Relaxed structures from a DFT study of these cases:
- Sn on Ga's site with added H near the interface of amorphous SiO2 on amorphous InGaZnO4
- Sn on Ga's site near the interface of amorphous SiO2 on amorphous InGaZnO4

They can include metastable forms and reference structures, such as a clean host or a free molecule. Learned potentials proposed many of the starting structures, and made any amorphous part.

A periodic cell (Ga19HIn20O150Si35SnZn20, charge +2), relaxed in HSE06:
246
Lattice="11 0 0 0 11 0 0 0 26.3236" pbc="T T T"
O 6.894 4.553 0.008
Si 9.338 10.087 0.103
O 4.75 10.305 0.072
O 7.647 9.972 0.207
O 6.737 1.901 0.433
O 9.796 0.547 0.457
Zn 8.876 2.148 0.523
O 1.575 7.485 0.525
O 4.667 3.758 0.576
Zn 0.451 5.806 0.564
Ga 6.287 0.159 0.713
O 2.154 2.498 0.716
O 2.116 10.424 0.819
In 5.41 5.806 0.903
O 9.545 6.044 0.988
O 6.647 7.474 1.13
O 10.026 9.043 1.169
In 8.626 7.609 1.833
Zn 3.024 3.867 1.933
Ga 0.935 8.739 1.88
O 9.119 3.206 2.136
In 1.888 1.004 2.174
O 1.078 4.74 2.196
O 6.044 10.812 2.489
O 4.33 5.426 2.677
Zn 4.594 9.408 2.66
O 2.728 8.473 2.839
Ga 10.727 3.61 2.856
O 0.01 7.498 3.098
O 0.735 10.264 3.133
O 6.041 2.853 3.235
Zn 7.887 2.453 3.342
O 3.497 10.95 3.347
O 0.509 2.038 3.391
O 3.168 2.546 3.417
O 8.185 8.567 3.629
Zn 3.676 7.006 3.738
Ga 5.549 4.522 3.788
Zn 7.423 10.318 3.817
O 7.019 5.617 3.906
Zn 0.838 5.913 3.863
In 5.024 1.222 3.983
Ga 2.239 9.845 4.141
O 8.553 0.864 4.231
O 5.147 8.258 4.248
O 10.362 4.523 4.5
In 10.623 0.611 4.647
Zn 6.861 7.424 4.744
In 9.974 8.164 4.758
O 2.423 6.162 4.973
Ga 2.504 2.198 5.106
In 8.423 4.951 5.323
O 6.207 10.954 5.281
O 1.705 0.557 5.407
O 4.765 4.603 5.462
O 7.291 3.215 5.715
O 2.607 9.035 5.714
O 10.448 9.854 5.746
O 8.594 6.966 5.816
O 4.209 1.879 5.871
Zn 5.09 9.378 5.92
O 0.218 7.04 6.131
O 1.823 3.549 6.227
O 10.053 1.825 6.337
Zn 10.822 3.613 6.3
Ga 3.126 4.937 6.265
In 7.872 1.226 6.351
Ga 1.944 7.519 6.511
Ga 5.651 3.546 6.734
O 6.192 7.99 6.936
In 1.94 10.482 7.237
O 9.398 4.794 7.299
O 3.188 6.414 7.428
Ga 10.029 6.608 7.486
O 4.258 10.161 7.539
Ga 4.46 0.987 7.561
O 6.062 1.871 7.644
Zn 9.968 9.834 7.614
O 8.067 10.498 7.594
O 6.427 4.94 7.819
O 3.909 3.874 7.866
Ga 7.539 8.758 7.87
Zn 5.218 6.635 7.972
O 2.728 1.219 8.198
O 1.653 8.601 8.201
O 9.217 8.078 8.281
Zn 10.302 1.629 8.354
Ga 2.352 2.975 8.443
O 8.43 2.249 8.472
O 0.272 10.944 8.466
Ga 7.932 4.061 8.573
O 0.441 6.113 8.741
O 0.532 3.203 8.751
Ga 6.776 1.538 9.411
In 2.307 6.976 9.432
O 4.38 7.662 9.516
O 5.029 0.688 9.731
Zn 4.812 4.06 9.727
Ga 10.855 4.661 9.658
O 6.919 8.927 9.737
In 4.61 9.66 9.654
O 9.002 4.888 9.915
O 6.625 3.363 10.013
Zn 0.928 9.647 10.009
H 6.73 8.003 10.09
O 3.114 3.02 10.233
O 3.578 5.553 10.565
O 6.437 6.529 10.673
O 7.628 0.691 10.806
O 2.81 10.15 10.757
O 10.36 10.381 10.927
In 3.168 1.14 11.019
O 1.44 7.987 11.135
In 8.414 9.785 11.059
O 0.58 4.958 11.333
Sn 8.06 5.801 11.4
Ga 4.761 6.742 11.416
O 9.764 2.472 11.521
Zn 2.434 4.272 11.544
O 9.163 7.343 11.786
Ga 10.646 0.899 11.969
O 1.319 1.652 12.045
In 7.752 2.483 11.95
O 4.733 8.5 12.109
O 5.74 2.446 12.451
In 0.281 6.889 12.471
Zn 10.698 3.774 12.649
O 7.612 4.486 12.729
In 2.733 8.976 12.79
O 7.64 9.461 12.935
O 3.629 1.024 13.076
O 4.602 5.66 13.108
O 2.262 6.855 13.434
O 9.944 0.001 13.493
O 2.48 4.157 13.479
Si 5.116 1.441 13.595
O 10.249 5.462 13.645
Ga 5.774 9.14 13.586
O 5.968 0.068 13.719
Zn 8.634 7.963 13.72
O 10.537 8.37 13.817
O 1.417 10.205 13.802
Si 3.158 5.594 13.946
In 5.893 4.117 14.021
Zn 7.921 0.114 14.112
In 1.972 2.007 14.069
O 8.252 2.034 14.108
O 10.898 2.635 14.188
Si 10.905 9.888 14.239
O 6.679 7.683 14.4
O 4.108 9.181 14.569
O 5.034 2.431 14.842
Si 9.515 2.524 15.035
Si 9.806 5.426 15.212
O 8.692 6.621 15.408
O 3.49 5.593 15.517
O 9.14 4.008 15.564
O 6.424 5.235 15.563
Si 7.035 6.678 15.642
O 10.429 10.027 15.793
O 2.119 1.971 16.032
O 0.089 5.687 16.129
Si 4.093 9.655 16.14
O 9.781 1.545 16.283
O 5.43 10.548 16.31
O 7.936 10.792 16.418
O 2.786 10.485 16.549
Si 9.551 0.012 16.723
O 6.691 7.366 17.048
O 4.414 3.701 17.104
Si 3.629 5.088 17.064
O 4.27 8.419 17.139
Si 2.489 0.958 17.201
Si 6.546 0.164 17.274
O 6.324 1.753 17.431
O 2.121 4.957 17.643
Si 0.608 5.521 17.648
Si 5.317 7.463 17.911
Si 4.976 2.494 17.993
O 4.512 6.076 17.994
O 3.803 1.384 18.06
O 1.271 0.855 18.251
O 0.588 7.008 18.285
O 9.896 10.761 18.259
O 10.61 4.553 18.476
O 6.561 10.483 18.73
Si 10.926 0.705 19.106
O 10.108 2.083 19.288
O 5.816 8.045 19.34
O 5.373 3.067 19.454
O 2.628 8.109 19.598
Si 1.181 7.395 19.727
Si 10.362 3.595 19.757
Si 5.93 9.574 19.911
O 4.397 9.938 20.297
O 0.271 0.051 20.526
O 3.146 4.015 20.451
O 0.203 8.418 20.5
O 1.369 6.039 20.57
O 0.676 3.537 20.677
Si 4.722 3.841 20.698
O 9.127 4.13 20.678
O 5.295 5.347 20.888
Si 3.367 8.828 20.852
Si 1.797 4.587 21.098
O 6.766 9.765 21.265
Si 0.648 9.728 21.355
O 4.075 7.658 21.737
O 2.229 9.605 21.693
O 4.971 3.002 22.052
Si 5.032 6.404 22.08
Si 8.836 3.978 22.26
O 6.487 6.967 22.448
O 7.554 3.049 22.524
O 1.934 4.721 22.695
O 10.887 9.777 22.758
Si 6.805 10.373 22.781
O 6.123 0.834 22.87
O 8.919 8.04 22.852
Si 6.138 2.429 23
O 10.176 3.437 22.98
O 8.556 5.415 23.012
O 8.387 10.609 23.082
Si 7.874 6.883 23.221
O 4.38 5.571 23.338
Si 9.47 9.468 23.412
Si 2.936 5.055 23.897
O 6.141 9.394 23.859
O 5.813 2.873 24.531
Si 10.579 3.453 24.547
O 2.376 6.329 24.745
O 0.738 2.362 24.812
O 2.98 3.689 24.791
O 7.604 6.917 24.833
O 9.7 9.423 25.002
O 2.981 0.913 25.128
O 2.842 9.08 25.079
O 10.899 4.934 25.168
O 9.137 3.185 25.285
Si 2.245 2.364 25.415
In 8.716 5.267 25.625
In 6.212 8.443 25.617
Si 2.768 7.571 25.706
Si 3.156 10.47 25.892
Si 5.971 3.215 26.096
O 4.323 7.285 26.184

A periodic cell (Ga19HIn20O150Si35SnZn20, charge +2), relaxed in HSE06:
246
Lattice="11 0 0 0 11 0 0 0 26.3236" pbc="T T T"
Si 9.333 10.105 0.09
O 4.734 10.318 0.101
O 7.641 9.99 0.191
O 9.786 0.568 0.431
O 6.735 1.922 0.43
O 1.589 7.496 0.521
Zn 8.866 2.168 0.561
O 4.665 3.782 0.583
Zn 0.462 5.823 0.553
Ga 6.287 0.18 0.699
O 2.171 2.501 0.725
O 2.09 10.422 0.812
In 5.426 5.827 0.896
O 9.557 6.059 0.989
O 6.677 7.485 1.128
O 10.031 9.072 1.162
Zn 3.044 3.888 1.933
In 8.655 7.626 1.854
Ga 0.958 8.778 1.862
In 1.899 1.016 2.175
O 9.13 3.219 2.17
O 1.1 4.756 2.18
O 6.065 10.855 2.477
Zn 4.611 9.453 2.633
O 4.353 5.466 2.671
O 2.733 8.514 2.829
Ga 10.753 3.629 2.856
O 0.021 7.53 3.078
O 0.755 10.296 3.144
O 6.059 2.914 3.217
O 3.511 10.994 3.33
O 0.549 2.068 3.4
Zn 7.905 2.503 3.42
O 3.211 2.594 3.438
O 8.221 8.603 3.647
Zn 3.703 7.053 3.714
Ga 5.581 4.583 3.782
Zn 0.862 5.947 3.833
Zn 7.443 10.355 3.8
O 7.047 5.681 3.922
In 5.042 1.278 3.959
Ga 2.267 9.875 4.143
O 8.603 0.873 4.23
O 5.164 8.309 4.205
O 10.402 4.557 4.49
In 10.673 0.635 4.657
Zn 6.897 7.491 4.767
In 10.025 8.208 4.759
O 2.448 6.195 4.938
Ga 2.554 2.234 5.122
O 6.212 0.013 5.238
In 8.459 4.982 5.311
O 1.778 0.592 5.423
O 4.808 4.691 5.472
O 7.341 3.217 5.634
O 2.668 9.069 5.716
O 8.69 6.973 5.823
O 10.579 9.871 5.755
O 4.276 1.976 5.907
Zn 5.111 9.452 5.878
O 0.27 7.082 6.137
O 1.863 3.583 6.232
Ga 3.134 4.968 6.228
In 7.923 1.248 6.328
O 10.116 1.859 6.33
Zn 10.863 3.652 6.285
Ga 1.986 7.557 6.504
Ga 5.665 3.519 6.676
O 6.286 8.042 6.785
O 9.453 4.808 7.287
In 2.013 10.514 7.253
O 3.216 6.43 7.396
Ga 10.032 6.658 7.457
O 4.306 10.219 7.531
O 8.142 10.519 7.479
Ga 4.509 1.048 7.627
O 6.145 1.893 7.615
Zn 5.3 6.571 7.606
Zn 10.004 9.853 7.604
O 6.508 4.933 7.704
O 3.965 3.935 7.905
Ga 7.526 8.823 7.909
O 2.756 1.281 8.234
O 1.758 8.618 8.228
Zn 10.375 1.654 8.335
O 9.225 8.118 8.28
O 8.495 2.266 8.463
Ga 2.402 3.049 8.479
Ga 7.984 4.07 8.52
O 0.333 10.953 8.467
O 0.458 6.167 8.742
O 0.574 3.25 8.767
O 4.592 7.656 9.223
Ga 6.837 1.577 9.394
In 2.337 6.997 9.44
Ga 10.841 4.712 9.634
O 6.86 9.098 9.634
In 4.798 9.706 9.622
O 5.05 0.795 9.672
Zn 4.873 4.16 9.763
H 5.292 7.287 9.807
O 8.98 4.948 9.873
O 6.676 3.398 9.993
Zn 0.925 9.652 9.998
O 3.166 3.096 10.277
O 3.477 5.702 10.681
O 2.959 10.109 10.715
O 7.629 0.722 10.819
O 6.128 6.175 10.755
In 3.174 1.144 10.94
O 10.29 10.34 10.865
In 8.318 9.74 10.967
O 1.434 8.035 11.151
O 0.536 4.975 11.327
Sn 7.932 5.783 11.334
O 9.755 2.491 11.497
Zn 2.376 4.284 11.569
O 9.069 7.287 11.765
Ga 10.582 0.875 11.873
In 7.743 2.512 11.933
Ga 4.684 6.523 11.854
O 1.293 1.549 11.952
O 4.712 8.354 12.14
In 0.259 6.879 12.443
O 5.741 2.45 12.487
Zn 10.658 3.789 12.656
O 7.632 4.495 12.75
In 2.723 8.985 12.756
O 7.61 9.419 12.902
O 3.609 1.013 13.017
O 4.543 5.439 13.332
O 9.912 0 13.438
O 2.271 6.769 13.404
O 2.335 4.078 13.508
Si 5.087 1.401 13.576
Ga 5.764 9.101 13.578
O 5.935 0.022 13.661
O 10.28 5.467 13.673
Zn 8.603 7.914 13.673
O 10.508 8.367 13.759
O 1.388 10.211 13.784
Zn 7.899 0.099 14.01
In 1.889 1.868 14.006
Si 3.026 5.47 14.049
O 8.194 2.03 14.114
O 10.852 2.584 14.149
In 6.001 3.972 14.151
Si 10.863 9.886 14.191
O 6.643 7.61 14.373
O 4.081 9.164 14.544
O 5.028 2.318 14.879
Si 9.486 2.499 15.02
Si 9.804 5.415 15.223
O 8.68 6.606 15.41
O 9.125 3.991 15.541
O 6.421 5.201 15.632
O 3.301 5.557 15.616
Si 7.024 6.651 15.649
O 10.377 10.015 15.743
O 2.102 1.92 15.969
Si 4.062 9.625 16.122
O 0.073 5.648 16.167
O 9.748 1.525 16.271
O 5.4 10.516 16.295
O 7.9 10.771 16.416
O 2.75 10.445 16.533
Si 9.512 10.989 16.7
O 6.657 7.361 17.039
O 4.365 3.681 17.119
Si 3.551 5.053 17.142
O 4.232 8.381 17.113
Si 2.455 0.929 17.162
Si 6.512 0.143 17.261
O 6.286 1.733 17.427
Si 0.556 5.489 17.698
O 2.065 4.907 17.771
Si 5.28 7.442 17.904
O 3.763 1.35 18.035
Si 4.934 2.461 17.993
O 4.474 6.056 18.016
O 1.232 0.854 18.206
O 9.879 10.731 18.231
O 0.532 6.984 18.313
O 10.534 4.53 18.502
O 6.52 10.469 18.722
Si 10.904 0.679 19.08
O 10.079 2.048 19.294
O 5.779 8.034 19.33
O 5.325 3.027 19.459
O 2.586 8.086 19.602
Si 1.139 7.374 19.748
Si 10.322 3.557 19.776
Si 5.891 9.562 19.903
O 4.357 9.921 20.286
O 0.277 0.025 20.492
O 3.119 4.006 20.469
O 0.166 8.399 20.523
O 1.329 6.022 20.596
O 0.647 3.515 20.685
Si 4.696 3.82 20.702
O 9.089 4.083 20.7
Si 3.338 8.805 20.849
O 5.285 5.322 20.878
Si 1.764 4.568 21.112
O 6.725 9.758 21.259
Si 0.629 9.717 21.354
O 4.063 7.638 21.723
O 2.205 9.577 21.703
O 4.949 2.988 22.058
Si 5.023 6.385 22.067
Si 8.814 3.956 22.285
O 6.479 6.95 22.436
O 7.531 3.034 22.562
O 1.909 4.703 22.71
O 10.859 9.802 22.75
O 8.907 8.037 22.84
Si 6.771 10.363 22.776
O 6.089 0.822 22.881
Si 6.108 2.417 23.015
O 10.158 3.418 23.001
O 8.549 5.407 23.014
O 8.354 10.6 23.073
Si 7.866 6.875 23.21
O 4.369 5.554 23.324
Si 9.447 9.469 23.402
Si 2.926 5.049 23.896
O 6.112 9.381 23.855
O 5.775 2.866 24.541
Si 10.574 3.457 24.565
O 2.384 6.333 24.743
O 0.734 2.367 24.833
O 2.978 3.691 24.799
O 7.601 6.92 24.823
O 9.682 9.424 24.993
O 2.974 0.914 25.132
O 2.847 9.086 25.075
O 10.902 4.945 25.163
O 9.14 3.202 25.318
Si 2.244 2.367 25.423
In 8.72 5.284 25.63
In 6.232 8.447 25.618
Si 2.779 7.576 25.7
Si 3.147 10.472 25.895
Si 5.961 3.229 26.097
O 4.336 7.297 26.177
O 6.889 4.568 26.312

A periodic cell (Ga19HIn20O150Si35SnZn20, charge +1, net moment 1 μB), relaxed in HSE06:
246
Lattice="11 0 0 0 11 0 0 0 26.3236" pbc="T T T"
O 6.886 4.561 -0.002
O 4.762 10.318 0.03
Si 9.329 10.084 0.101
O 7.639 9.979 0.191
O 9.786 0.55 0.428
O 6.732 1.907 0.419
O 1.562 7.495 0.518
Zn 8.865 2.151 0.551
O 4.659 3.765 0.563
Zn 0.452 5.804 0.57
Ga 6.283 0.167 0.708
O 2.157 2.507 0.706
O 2.136 10.45 0.807
In 5.405 5.811 0.91
O 9.547 6.043 0.987
O 6.659 7.467 1.121
O 10.01 9.044 1.173
Zn 3.01 3.876 1.943
In 8.633 7.594 1.865
Ga 0.918 8.723 1.901
In 1.891 1.01 2.174
O 9.089 3.213 2.152
O 1.068 4.74 2.19
O 6.038 10.805 2.475
O 4.316 5.424 2.669
Zn 4.589 9.402 2.672
O 2.704 8.469 2.836
Ga 10.711 3.61 2.853
O 10.977 7.487 3.098
O 0.729 10.259 3.122
O 6.021 2.856 3.204
O 3.497 10.944 3.34
O 0.481 2.027 3.357
O 3.149 2.538 3.409
Zn 7.874 2.477 3.405
O 8.175 8.563 3.644
Zn 3.66 7.004 3.739
Ga 5.546 4.523 3.782
Zn 7.412 10.313 3.816
O 7.014 5.624 3.9
Zn 0.816 5.907 3.883
In 5.023 1.222 3.978
Ga 2.231 9.852 4.142
O 8.55 0.851 4.227
O 5.133 8.249 4.232
O 10.358 4.524 4.494
In 10.62 0.61 4.643
Zn 6.845 7.421 4.772
In 9.964 8.167 4.779
O 2.415 6.156 4.967
Ga 2.511 2.199 5.114
In 8.416 4.954 5.329
O 6.192 10.943 5.267
O 1.708 0.555 5.389
O 4.759 4.597 5.452
O 7.292 3.193 5.66
O 2.611 9.03 5.707
O 8.588 6.967 5.83
O 10.48 9.852 5.755
O 4.215 1.882 5.867
Zn 5.068 9.374 5.912
O 0.216 7.029 6.13
O 1.821 3.551 6.216
O 10.058 1.822 6.329
Zn 10.822 3.612 6.302
Ga 3.124 4.936 6.265
In 7.876 1.213 6.35
Ga 1.941 7.519 6.514
Ga 5.651 3.533 6.717
O 6.182 7.974 6.904
In 1.933 10.48 7.232
O 9.403 4.784 7.29
O 3.188 6.412 7.423
Ga 10.032 6.599 7.496
O 4.251 10.16 7.533
Ga 4.462 0.986 7.569
O 6.072 1.863 7.626
Zn 9.967 9.826 7.624
O 8.066 10.479 7.574
O 6.448 4.925 7.783
Ga 7.533 8.738 7.847
O 3.915 3.87 7.867
Zn 5.221 6.622 7.97
O 2.722 1.222 8.178
O 1.651 8.596 8.198
O 9.212 8.069 8.288
Zn 10.308 1.627 8.352
O 8.432 2.238 8.462
Ga 2.356 2.975 8.455
O 0.272 10.941 8.47
Ga 7.938 4.053 8.568
O 0.441 6.108 8.748
O 0.534 3.197 8.754
Ga 6.779 1.529 9.4
In 2.307 6.967 9.434
O 4.375 7.652 9.516
In 4.613 9.657 9.642
O 5.025 0.697 9.712
Zn 4.812 4.061 9.732
Ga 10.861 4.652 9.666
O 6.896 8.919 9.708
O 9.007 4.875 9.912
O 6.628 3.356 10.007
Zn 0.939 9.647 10.01
H 6.714 7.995 10.062
O 3.116 3.013 10.242
O 3.578 5.544 10.578
O 6.436 6.519 10.658
O 7.63 0.682 10.8
O 2.821 10.15 10.767
O 10.376 10.373 10.94
In 3.183 1.138 11.036
In 8.422 9.764 11.017
O 1.446 7.988 11.143
O 0.58 4.954 11.345
Sn 8.066 5.806 11.39
Ga 4.763 6.743 11.407
O 9.767 2.464 11.529
Zn 2.431 4.268 11.552
O 9.172 7.354 11.783
In 7.747 2.493 11.925
Ga 10.654 0.894 11.967
O 1.326 1.651 12.061
O 4.74 8.495 12.117
O 5.739 2.44 12.45
In 0.278 6.891 12.471
Zn 10.683 3.775 12.653
O 7.615 4.486 12.728
In 2.735 8.97 12.782
O 7.639 9.469 12.91
O 3.634 1.03 13.102
O 4.607 5.667 13.122
O 2.258 6.852 13.448
O 9.963 0.006 13.509
O 2.491 4.155 13.492
Si 5.126 1.448 13.608
Ga 5.782 9.146 13.58
O 5.974 0.073 13.737
O 10.248 5.462 13.656
Zn 8.633 7.974 13.702
O 10.535 8.367 13.836
O 1.429 10.191 13.824
Zn 7.94 0.121 14.044
In 5.907 4.129 14.012
Si 3.162 5.596 13.951
In 1.972 2.018 14.074
O 8.257 2.037 14.109
O 10.902 2.65 14.205
Si 10.915 9.883 14.252
O 6.703 7.707 14.42
O 4.119 9.18 14.577
O 5.059 2.443 14.852
Si 9.514 2.525 15.041
Si 9.806 5.423 15.218
O 8.701 6.619 15.433
O 3.485 5.601 15.529
O 9.136 4.007 15.579
O 6.418 5.252 15.567
Si 7.047 6.686 15.65
O 10.439 10.028 15.809
O 2.126 1.97 16.041
O 0.096 5.676 16.134
Si 4.1 9.655 16.141
O 9.78 1.546 16.292
O 5.428 10.558 16.325
O 7.941 10.785 16.444
O 2.792 10.481 16.563
Si 9.552 0.012 16.728
O 4.416 3.706 17.112
Si 3.633 5.094 17.069
O 6.702 7.367 17.064
O 4.278 8.421 17.146
Si 2.497 0.956 17.206
Si 6.553 0.168 17.279
O 6.334 1.758 17.44
Si 0.613 5.522 17.649
O 2.128 4.963 17.66
Si 5.323 7.465 17.915
Si 4.982 2.495 17.993
O 4.517 6.079 18.004
O 3.811 1.385 18.067
O 1.285 0.857 18.266
O 0.587 7.013 18.281
O 9.907 10.762 18.266
O 10.616 4.559 18.486
O 6.557 10.492 18.741
Si 10.935 0.705 19.109
O 10.118 2.084 19.293
O 5.814 8.049 19.349
O 5.377 3.069 19.457
O 2.627 8.119 19.595
Si 1.181 7.401 19.72
Si 10.366 3.597 19.761
Si 5.93 9.578 19.916
O 4.398 9.942 20.309
O 0.274 0.055 20.534
O 3.145 4.016 20.452
O 0.203 8.422 20.498
O 1.373 6.046 20.562
O 0.676 3.544 20.688
Si 4.722 3.839 20.698
O 9.126 4.125 20.677
O 5.295 5.344 20.89
Si 3.367 8.829 20.854
Si 1.799 4.596 21.098
O 6.771 9.769 21.265
Si 0.648 9.729 21.359
O 4.071 7.654 21.733
O 2.228 9.602 21.697
O 4.966 2.994 22.05
Si 5.033 6.404 22.08
Si 8.832 3.977 22.26
O 6.489 6.97 22.437
O 7.548 3.047 22.517
O 1.936 4.743 22.692
O 8.919 8.04 22.842
O 10.888 9.773 22.761
Si 6.809 10.371 22.784
O 6.125 0.831 22.875
Si 6.133 2.427 23.001
O 10.165 3.432 22.985
O 8.553 5.417 22.998
O 8.392 10.61 23.083
Si 7.874 6.884 23.216
O 4.384 5.575 23.339
Si 9.469 9.463 23.415
Si 2.936 5.069 23.899
O 6.15 9.381 23.851
O 5.808 2.881 24.525
Si 10.574 3.456 24.553
O 2.379 6.345 24.741
O 0.739 2.369 24.805
O 2.977 3.7 24.781
O 7.604 6.917 24.825
O 9.695 9.408 25.003
O 2.985 0.927 25.104
O 2.839 9.092 25.072
O 10.897 4.94 25.16
O 9.139 3.187 25.301
Si 2.246 2.373 25.41
In 8.712 5.27 25.634
In 6.214 8.45 25.626
Si 2.763 7.586 25.709
Si 3.163 10.487 25.878
Si 5.965 3.221 26.093
O 4.317 7.298 26.19
